Relaxed structures from a DFT study of NiCp adsorbed on Al/Ni-terminated NiAl(110) precovered with 2.4 Ni(Cp) per nm²

They can include metastable forms and reference structures, such as a clean host or a free molecule. Learned potentials proposed many of the starting structures, and made any amorphous part.

A slab (Al56C25H25Ni61), relaxed in rev-vdW-DF2 with the first 56 atoms held:
167
Lattice="14.112 0 0 -4.704 11.6418 0 0 0 22.5" pbc="T T F"
Ni 0 0 6
Ni 7.056 0 6
Al 4.704 0.832 6
Al 11.76 0.832 6
Ni 2.352 1.663 6
Ni 9.408 1.663 6
Al 0 2.495 6
Al 7.056 2.495 6
Ni 4.704 3.326 6
Ni 11.76 3.326 6
Al 2.352 4.158 6
Al 9.408 4.158 6
Ni 0 4.989 6
Ni 7.056 4.989 6
Al -2.352 5.821 6
Al 4.704 5.821 6
Ni 2.352 6.652 6
Ni 9.408 6.652 6
Al 0 7.484 6
Al 7.056 7.484 6
Ni -2.352 8.316 6
Ni 4.704 8.316 6
Al 2.352 9.147 6
Al 9.408 9.147 6
Ni 0 9.979 6
Ni 7.056 9.979 6
Al -2.352 10.81 6
Al 4.704 10.81 6
Ni 3.528 0 8.037
Ni 10.584 0 8.037
Al 1.176 0.832 8.037
Al 8.232 0.832 8.037
Ni 5.88 1.663 8.037
Ni 12.936 1.663 8.037
Al 3.528 2.495 8.037
Al 10.584 2.495 8.037
Ni 1.176 3.326 8.037
Ni 8.232 3.326 8.037
Al -1.176 4.158 8.037
Al 5.88 4.158 8.037
Ni 3.528 4.989 8.037
Ni 10.584 4.989 8.037
Al 1.176 5.821 8.037
Al 8.232 5.821 8.037
Ni -1.176 6.652 8.037
Ni 5.88 6.652 8.037
Al 3.528 7.484 8.037
Al 10.584 7.484 8.037
Ni 1.176 8.316 8.037
Ni 8.232 8.316 8.037
Al -1.176 9.147 8.037
Al 5.88 9.147 8.037
Ni -3.528 9.979 8.037
Ni 3.528 9.979 8.037
Al 1.176 10.81 8.037
Al 8.232 10.81 8.037
Ni 0.019 0.012 10.043
Al 4.706 0.817 10.01
Al 11.761 0.83 10.045
Ni 4.718 3.334 10.049
Al 2.355 4.156 10.048
Al 9.407 4.167 10.019
Ni -0.017 4.965 10.049
Al -0.019 7.467 9.999
Al 9.425 9.153 9.999
Al 4.72 10.82 10.039
Ni 2.337 1.648 10.057
Ni 9.395 1.659 10.059
Al 0.001 2.488 10.051
Al 7.055 2.491 10.093
Ni 11.777 3.331 10.052
Ni 7.046 4.992 10.096
Al 4.705 5.824 10.065
Al 11.751 5.821 10.07
Ni 2.364 6.664 10.055
Ni 9.409 6.657 10.082
Al 7.046 7.47 10.094
Ni -2.352 8.311 10.089
Ni 4.711 8.32 10.092
Al 2.359 9.154 10.122
Ni -0.002 9.967 10.082
Ni 7.047 9.959 10.062
Al -2.347 10.798 10.074
Ni 2.367 11.635 10.082
Ni 8.361 8.361 11.927
Ni 3.605 0.011 11.963
Ni 10.595 0.003 11.983
Ni 5.795 1.562 11.97
Ni 12.945 1.664 11.966
Ni 1.17 3.301 11.964
Ni 8.309 3.411 11.972
Ni 3.525 4.989 11.98
Ni 10.507 4.973 11.979
Ni -1.146 6.692 11.98
Ni 0.984 8.231 11.957
Ni -3.574 9.909 11.979
Ni 3.695 10.089 12.018
Al 3.522 2.506 12.137
Al 10.604 2.485 12.149
Al 1.178 5.781 12.132
Ni 5.801 6.6 12.05
Al 8.235 10.836 12.123
Al 1.182 0.798 12.242
Al -1.185 4.16 12.225
Al 3.485 7.527 12.226
Al 8.217 0.899 12.314
Al 5.883 4.099 12.277
Al 8.182 5.896 12.311
Al 10.643 7.405 12.348
Al 5.944 9.103 12.303
Al 1.24 10.738 12.277
Al -1.246 9.209 12.372
Ni 2.311 9.059 13.74
Ni 7.022 2.493 13.812
Ni -2.242 5.618 13.878
Ni 7.21 7.647 13.884
Ni -2.433 10.953 13.866
H 8.412 10.108 14.801
H 2.229 2.019 14.912
H -0.567 3.394 14.867
H 8.853 4.262 14.989
H 2.296 6.491 15.072
H 9.822 7.818 15.056
C 8.018 9.155 15.143
H 4.452 0.515 15.187
C 2.261 0.968 15.199
C -1.193 4.236 15.156
H 6.216 4.886 15.182
C 2.294 7.565 15.248
H 4.471 8.011 15.222
C 8.051 3.58 15.254
C 6.656 3.903 15.333
H 0.273 5.916 15.282
C 8.768 7.948 15.288
H 0.121 8.11 15.323
C 3.438 0.176 15.374
H 10.894 3.301 15.37
C 11.52 4.187 15.44
C -0.748 5.571 15.395
C 1.159 8.414 15.398
C 3.464 8.374 15.354
C 1.128 0.148 15.494
H 0.089 0.47 15.465
C 8.199 2.187 15.534
H 9.134 1.632 15.571
C 6.679 8.901 15.555
H 5.885 9.641 15.591
C 1.631 9.743 15.62
C 3.059 9.722 15.589
C 5.948 2.707 15.656
H 3.717 10.579 15.717
C 6.898 1.651 15.781
H 4.874 2.63 15.801
C -1.864 6.343 15.836
C 7.888 6.951 15.8
C -1.675 10.516 15.8
H 1.002 10.605 15.804
C 11.11 5.482 15.869
C -3.098 10.5 15.867
C 6.601 7.532 15.961
H 6.684 0.626 16.058
H 8.143 5.935 16.076
H -1.852 7.388 16.137
H -1.023 9.696 16.08
H 10.123 5.758 16.22
H -3.709 9.666 16.194
H 5.738 7.026 16.386

A slab (Al56C25H25Ni61), relaxed in rev-vdW-DF2 with the first 56 atoms held:
167
Lattice="14.112 0 0 -4.704 11.6418 0 0 0 22.5" pbc="T T F"
Ni 0 0 6
Ni 7.056 0 6
Al 4.704 0.832 6
Al 11.76 0.832 6
Ni 2.352 1.663 6
Ni 9.408 1.663 6
Al 0 2.495 6
Al 7.056 2.495 6
Ni 4.704 3.326 6
Ni 11.76 3.326 6
Al 2.352 4.158 6
Al 9.408 4.158 6
Ni 0 4.989 6
Ni 7.056 4.989 6
Al -2.352 5.821 6
Al 4.704 5.821 6
Ni 2.352 6.652 6
Ni 9.408 6.652 6
Al 0 7.484 6
Al 7.056 7.484 6
Ni -2.352 8.316 6
Ni 4.704 8.316 6
Al 2.352 9.147 6
Al 9.408 9.147 6
Ni 0 9.979 6
Ni 7.056 9.979 6
Al -2.352 10.81 6
Al 4.704 10.81 6
Ni 3.528 0 8.037
Ni 10.584 0 8.037
Al 1.176 0.832 8.037
Al 8.232 0.832 8.037
Ni 5.88 1.663 8.037
Ni 12.936 1.663 8.037
Al 3.528 2.495 8.037
Al 10.584 2.495 8.037
Ni 1.176 3.326 8.037
Ni 8.232 3.326 8.037
Al -1.176 4.158 8.037
Al 5.88 4.158 8.037
Ni 3.528 4.989 8.037
Ni 10.584 4.989 8.037
Al 1.176 5.821 8.037
Al 8.232 5.821 8.037
Ni -1.176 6.652 8.037
Ni 5.88 6.652 8.037
Al 3.528 7.484 8.037
Al 10.584 7.484 8.037
Ni 1.176 8.316 8.037
Ni 8.232 8.316 8.037
Al -1.176 9.147 8.037
Al 5.88 9.147 8.037
Ni -3.528 9.979 8.037
Ni 3.528 9.979 8.037
Al 1.176 10.81 8.037
Al 8.232 10.81 8.037
Ni 9.428 1.683 10.05
Al 0.005 2.483 10.019
Al 7.056 2.491 10.048
Ni 4.694 3.315 10.049
Al -2.35 5.818 10.045
Al 4.704 5.832 10.012
Ni 9.392 6.635 10.043
Al -0.016 7.471 10.036
Al 9.392 9.137 10
Al 4.724 10.824 9.998
Al 4.707 0.825 10.065
Al 11.772 0.827 10.071
Ni 2.365 1.656 10.096
Ni 11.746 3.316 10.052
Al 2.356 4.158 10.092
Al 9.41 4.159 10.051
Ni 0.016 4.99 10.061
Ni 7.074 4.999 10.058
Ni 2.338 6.654 10.081
Al 7.053 7.491 10.074
Ni -2.341 8.331 10.061
Ni 4.71 8.324 10.082
Al 2.347 9.136 10.123
Ni -0.003 9.971 10.092
Ni 7.057 9.978 10.09
Al -2.339 10.82 10.094
Ni -4.701 11.633 10.082
Ni 2.341 11.625 10.055
Ni -3.654 9.925 11.927
Ni 3.614 0.047 12.049
Ni 5.888 1.657 11.981
Ni 13.021 1.674 11.979
Ni 1.107 3.236 11.973
Ni 8.244 3.342 11.964
Ni 10.58 4.979 11.967
Ni 3.615 5.08 11.971
Ni -1.182 6.641 11.982
Ni 5.811 6.636 11.966
Ni 1.009 8.193 12.015
Ni 8.281 8.375 11.979
Ni 3.727 10.057 11.958
Ni 5.852 11.591 11.979
Al 8.233 0.864 12.136
Al 5.889 4.14 12.137
Al 10.586 7.45 12.12
Al 10.6 2.482 12.23
Al -1.191 4.161 12.15
Al 8.232 5.845 12.237
Al 1.224 10.76 12.235
Al 1.232 0.747 12.308
Al 3.531 2.547 12.274
Al 1.197 5.745 12.323
Al 3.471 7.545 12.265
Al -1.234 9.185 12.299
Al 8.179 10.88 12.346
Al 5.957 9.075 12.376
Ni 2.397 9.214 13.73
Ni 2.397 4.146 13.821
Ni 11.665 1.009 13.874
Ni 7.153 7.322 13.874
Ni -2.494 10.637 13.879
H 10.431 8.166 14.784
H 9.965 3.196 14.896
H 7.306 4.596 14.878
H 0.564 2.358 14.964
H 3.198 1.713 15.12
C -3.287 9.117 15.132
H 9.018 10.448 15.07
H 7.17 0.076 15.169
C 10.604 2.359 15.172
C 1.372 3.028 15.241
C 7.245 5.64 15.18
H 5.041 6.017 15.225
H 9.164 0.654 15.281
C 2.766 2.694 15.3
H 4.641 10.08 15.275
H 0.29 10.203 15.335
C -4.038 10.319 15.294
C 2.469 10.638 15.299
C 10.179 1.014 15.396
H 12.618 3.319 15.387
H 9.403 6.205 15.412
C 6.046 6.389 15.393
C 1.299 9.83 15.41
C 3.603 9.778 15.372
C 12.004 2.425 15.451
C 8.355 6.493 15.467
C 3.132 8.441 15.546
C -1.944 9.37 15.532
C 1.237 4.414 15.563
H 0.305 4.972 15.625
C 1.703 8.47 15.568
H -1.149 8.63 15.552
C 3.484 3.875 15.654
H 1.045 7.611 15.675
H 3.76 7.567 15.652
C 11.308 0.253 15.823
H 4.56 3.938 15.795
C 2.543 4.932 15.819
C 6.419 7.696 15.835
C -3.156 11.314 15.807
C 12.434 1.13 15.862
C 7.842 7.759 15.873
C -1.865 10.736 15.948
H 1.294 0.685 16.095
H 2.766 5.944 16.137
H 5.746 8.486 16.149
H 6.608 10.845 16.109
H 13.427 0.865 16.203
H 8.432 8.607 16.204
H -1.002 11.244 16.369

A slab (Al56C25H25Ni61), relaxed in rev-vdW-DF2 with the first 56 atoms held:
167
Lattice="14.112 0 0 -4.704 11.6418 0 0 0 22.5" pbc="T T F"
Ni 0 0 6
Ni 7.056 0 6
Al 4.704 0.832 6
Al 11.76 0.832 6
Ni 2.352 1.663 6
Ni 9.408 1.663 6
Al 0 2.495 6
Al 7.056 2.495 6
Ni 4.704 3.326 6
Ni 11.76 3.326 6
Al 2.352 4.158 6
Al 9.408 4.158 6
Ni 0 4.989 6
Ni 7.056 4.989 6
Al -2.352 5.821 6
Al 4.704 5.821 6
Ni 2.352 6.652 6
Ni 9.408 6.652 6
Al 0 7.484 6
Al 7.056 7.484 6
Ni -2.352 8.316 6
Ni 4.704 8.316 6
Al 2.352 9.147 6
Al 9.408 9.147 6
Ni 0 9.979 6
Ni 7.056 9.979 6
Al -2.352 10.81 6
Al 4.704 10.81 6
Ni 3.528 0 8.037
Ni 10.584 0 8.037
Al 1.176 0.832 8.037
Al 8.232 0.832 8.037
Ni 5.88 1.663 8.037
Ni 12.936 1.663 8.037
Al 3.528 2.495 8.037
Al 10.584 2.495 8.037
Ni 1.176 3.326 8.037
Ni 8.232 3.326 8.037
Al -1.176 4.158 8.037
Al 5.88 4.158 8.037
Ni 3.528 4.989 8.037
Ni 10.584 4.989 8.037
Al 1.176 5.821 8.037
Al 8.232 5.821 8.037
Ni -1.176 6.652 8.037
Ni 5.88 6.652 8.037
Al 3.528 7.484 8.037
Al 10.584 7.484 8.037
Ni 1.176 8.316 8.037
Ni 8.232 8.316 8.037
Al -1.176 9.147 8.037
Al 5.88 9.147 8.037
Ni -3.528 9.979 8.037
Ni 3.528 9.979 8.037
Al 1.176 10.81 8.037
Al 8.232 10.81 8.037
Ni 0.021 0.019 10.05
Al 4.709 0.82 10.019
Al 11.761 0.828 10.048
Ni 9.398 1.652 10.049
Al 2.354 4.154 10.045
Al 9.408 4.169 10.013
Ni -0.015 4.971 10.042
Al 4.689 5.808 10.037
Al -0.016 7.473 9.999
Al 9.428 9.161 9.999
Ni 2.339 1.652 10.053
Al 0.002 2.496 10.051
Al 7.06 2.494 10.092
Ni 4.721 3.327 10.06
Ni 11.778 3.335 10.058
Ni 7.042 4.99 10.081
Al -2.355 5.828 10.074
Ni 2.363 6.667 10.061
Ni 9.414 6.66 10.082
Al 7.051 7.473 10.123
Ni -2.35 8.315 10.09
Ni 4.702 8.308 10.092
Al 2.365 9.156 10.095
Ni 0.003 9.969 10.082
Ni 7.045 9.961 10.056
Al -2.339 10.805 10.072
Al 4.707 10.804 10.065
Ni 2.365 11.634 10.096
Ni 1.049 8.26 11.927
Ni 3.614 0.01 11.979
Ni 5.811 1.572 11.974
Ni 12.949 1.678 11.965
Ni 1.173 3.315 11.967
Ni 8.32 3.416 11.971
Ni 3.523 4.978 11.982
Ni 10.516 4.972 11.966
Ni 5.716 6.53 12.016
Ni -1.127 6.711 11.98
Ni 8.431 8.392 11.958
Ni -3.556 9.927 11.98
Ni 3.616 10.026 12.05
Ni 5.889 11.635 11.981
Al 10.594 2.476 12.137
Al 1.179 5.786 12.12
Al 8.233 10.842 12.135
Al 1.192 0.818 12.231
Al 3.513 2.497 12.15
Al -1.175 4.18 12.236
Al 5.929 9.095 12.236
Al 8.235 0.883 12.275
Al 5.901 4.081 12.324
Al 8.176 5.881 12.267
Al 3.471 7.521 12.297
Al -1.229 9.216 12.348
Al 1.233 10.725 12.308
Al 10.662 7.411 12.376
Ni 7.103 7.551 13.734
Ni 7.101 2.483 13.82
Ni -2.252 5.655 13.874
Ni 2.211 8.973 13.877
Ni -2.446 10.985 13.875
H 1.04 6.495 14.79
H 0.565 1.533 14.9
H 12 2.925 14.871
H 5.27 0.696 14.969
H 7.904 0.052 15.126
C 1.429 7.449 15.134
H -0.385 8.77 15.074
C 1.203 0.695 15.175
C 6.078 1.367 15.244
C 11.946 3.969 15.176
H 9.745 4.358 15.229
H 7.183 10.062 15.158
C 7.472 1.034 15.303
H 9.356 8.419 15.266
C 0.672 8.648 15.296
H 5.006 8.554 15.344
C 7.185 8.983 15.294
H 9.166 10.636 15.284
H 3.219 1.65 15.39
H -0.004 4.521 15.402
C 10.753 4.725 15.394
C 8.318 8.121 15.369
C 6.014 8.178 15.416
C -3.93 10.993 15.398
C 2.602 0.757 15.453
C -1.05 4.815 15.461
H 3.571 6.975 15.55
C 2.772 7.711 15.53
C 5.942 2.753 15.563
H 5.01 3.312 15.623
C 6.415 6.819 15.58
C 7.843 6.786 15.554
C 8.189 2.216 15.654
H 8.47 5.912 15.667
H 5.755 5.962 15.696
H 9.265 2.28 15.795
C 7.248 3.273 15.816
C 11.135 6.028 15.839
C 1.549 9.649 15.805
C -2.802 10.228 15.824
C -1.554 6.083 15.873
C 2.844 9.078 15.944
C -1.674 11.102 15.863
H 7.47 4.286 16.131
H -2.801 9.178 16.109
H 1.29 10.661 16.09
H 10.467 6.821 16.156
H -0.959 6.926 16.204
H -0.682 10.834 16.204
H 3.706 9.592 16.361
